Relaxed structures: Pm-3m NiAl(110) on P4/mbm V3B2(201)

4 cells of NiAl(110) on 1 of V3B2(201), with [001] along [010]; the film is strained by +2.4% and −0.3% in the plane and +0.1% along its normal. The learned potential PET-MAD placed the film on the substrate, for up to three pairs of terminations. DFT then relaxed up to 6 Å on each side of the interface, with the rest of the substrate held and the rest of the film rigid, and the same atoms of each slab alone.

The interface (24 Al, 24 B, 24 Ni and 36 V atoms), relaxed in r2SCAN+rVV10:
108
Lattice="5.6981 0 0 0 8.2782 0 0 0 36" pbc="T T F"
B 2.177 2.188 6.537
B 0.673 6.328 6.538
V 1.088 0.287 6.741
V 1.763 4.426 6.74
V 0.043 2.614 6.89
V 2.804 6.752 6.891
B 3.49 3.068 7.244
B 5.056 7.209 7.245
V 3.809 0.863 7.287
V 4.736 5.003 7.288
B 0.621 4.132 8.544
B 2.229 8.27 8.544
V 1.838 2.246 8.74
V 1.01 6.385 8.741
V 5.696 0.453 8.953
V 2.852 4.592 8.953
V 4.674 2.784 9.264
V 3.873 6.923 9.264
B 3.483 0.875 9.45
B 5.063 5.014 9.451
B 0.627 1.96 10.591
B 2.223 6.099 10.591
V 1.834 0.047 10.764
V 1.015 4.186 10.764
V 2.852 2.399 11.053
V 5.696 6.537 11.052
V 4.681 0.606 11.338
V 3.866 4.745 11.338
B 5.066 2.83 11.501
B 3.481 6.969 11.501
B 2.216 3.922 12.657
B 0.632 8.061 12.657
V 1.009 2.012 12.822
V 1.84 6.151 12.822
V 2.847 0.215 13.114
V 0.002 4.354 13.114
V 3.861 2.565 13.4
V 4.686 6.705 13.4
B 5.059 0.649 13.567
B 3.488 4.789 13.567
B 2.204 1.742 14.722
B 0.646 5.881 14.722
V 1.839 3.97 14.888
V 1.01 8.109 14.888
V 5.69 2.163 15.183
V 2.857 6.302 15.183
V 3.845 0.379 15.468
V 4.702 4.518 15.468
B 3.464 2.616 15.624
B 5.083 6.755 15.624
B 0.651 3.687 16.776
B 2.199 7.826 16.776
V 1.816 1.777 16.922
V 1.033 5.916 16.922
V 2.878 4.115 17.284
V 5.669 8.255 17.284
V 4.636 2.338 17.418
V 3.911 6.478 17.418
B 3.443 0.429 17.684
B 5.104 4.568 17.684
Ni 1.008 3.777 18.826
Ni 1.842 7.916 18.826
Al 2.877 1.957 19.395
Al 5.67 6.096 19.395
Al 0.244 1.616 19.518
Ni 4.245 4.008 19.453
Al 2.605 5.755 19.518
Ni 4.302 8.147 19.453
Al 0.042 3.889 21.349
Al 2.807 8.028 21.349
Ni 4.29 1.814 21.397
Ni 4.257 5.953 21.397
Ni 1.469 1.834 21.547
Al 2.846 3.88 21.455
Ni 1.38 5.973 21.547
Al 0.003 8.019 21.455
Ni 1.416 3.866 23.433
Ni 1.433 8.006 23.433
Al 2.879 1.79 23.47
Al 5.69 1.787 23.459
Ni 4.295 3.839 23.452
Al 2.857 5.926 23.459
Al 5.668 5.93 23.47
Ni 4.252 7.978 23.452
Ni 1.425 1.795 25.482
Ni 4.274 1.795 25.482
Al 0 3.865 25.471
Al 2.849 3.865 25.471
Ni 1.425 5.934 25.482
Ni 4.274 5.934 25.482
Al 0 8.004 25.471
Al 2.849 8.004 25.471
Ni 1.424 3.865 27.447
Ni 4.273 3.865 27.447
Ni 1.424 8.004 27.447
Ni 4.273 8.004 27.447
Al 2.848 1.796 27.502
Al 5.697 1.796 27.502
Al 2.848 5.935 27.502
Al 5.697 5.935 27.502
Ni 1.425 1.798 29.424
Ni 4.274 1.798 29.424
Ni 1.425 5.937 29.424
Ni 4.274 5.937 29.424
Al 2.848 3.869 29.543
Al 5.697 3.869 29.543
Al 2.848 8.008 29.543
Al 5.697 8.008 29.543

The strained slab of Pm-3m NiAl(110) alone (24 Al and 24 Ni atoms), relaxed in r2SCAN+rVV10:
48
Lattice="5.6981 0 0 0 8.2782 0 0 0 24" pbc="T T F"
Al 0 1.78 6.876
Al 2.849 1.78 6.876
Al 0 5.92 6.876
Al 2.849 5.92 6.876
Ni 1.425 3.85 7.054
Ni 4.274 3.85 7.054
Ni 1.425 7.989 7.054
Ni 4.274 7.989 7.054
Ni 1.425 1.78 8.974
Ni 4.274 1.78 8.974
Al 0 3.849 8.962
Al 2.849 3.849 8.962
Ni 1.425 5.919 8.974
Ni 4.274 5.919 8.974
Al 0 7.989 8.962
Al 2.849 7.989 8.962
Al 0 1.78 10.986
Al 2.849 1.78 10.986
Ni 1.425 3.85 10.973
Ni 4.274 3.85 10.973
Al 0 5.919 10.986
Al 2.849 5.919 10.986
Ni 1.425 7.989 10.973
Ni 4.274 7.989 10.973
Ni 1.425 1.78 13.013
Ni 4.274 1.78 13.013
Al 0 3.85 13.002
Al 2.849 3.85 13.002
Ni 1.425 5.919 13.013
Ni 4.274 5.919 13.013
Al 0 7.989 13.002
Al 2.849 7.989 13.002
Al -0.001 1.781 15.033
Al 2.848 1.781 15.033
Ni 1.424 3.85 14.978
Ni 4.273 3.85 14.978
Al -0.001 5.92 15.033
Al 2.848 5.92 15.033
Ni 1.424 7.989 14.978
Ni 4.273 7.989 14.978
Ni 1.425 1.783 16.955
Ni 4.274 1.783 16.955
Ni 1.425 5.922 16.955
Ni 4.274 5.922 16.955
Al -0.001 3.854 17.074
Al 2.849 3.854 17.074
Al -0.001 7.993 17.074
Al 2.849 7.993 17.074
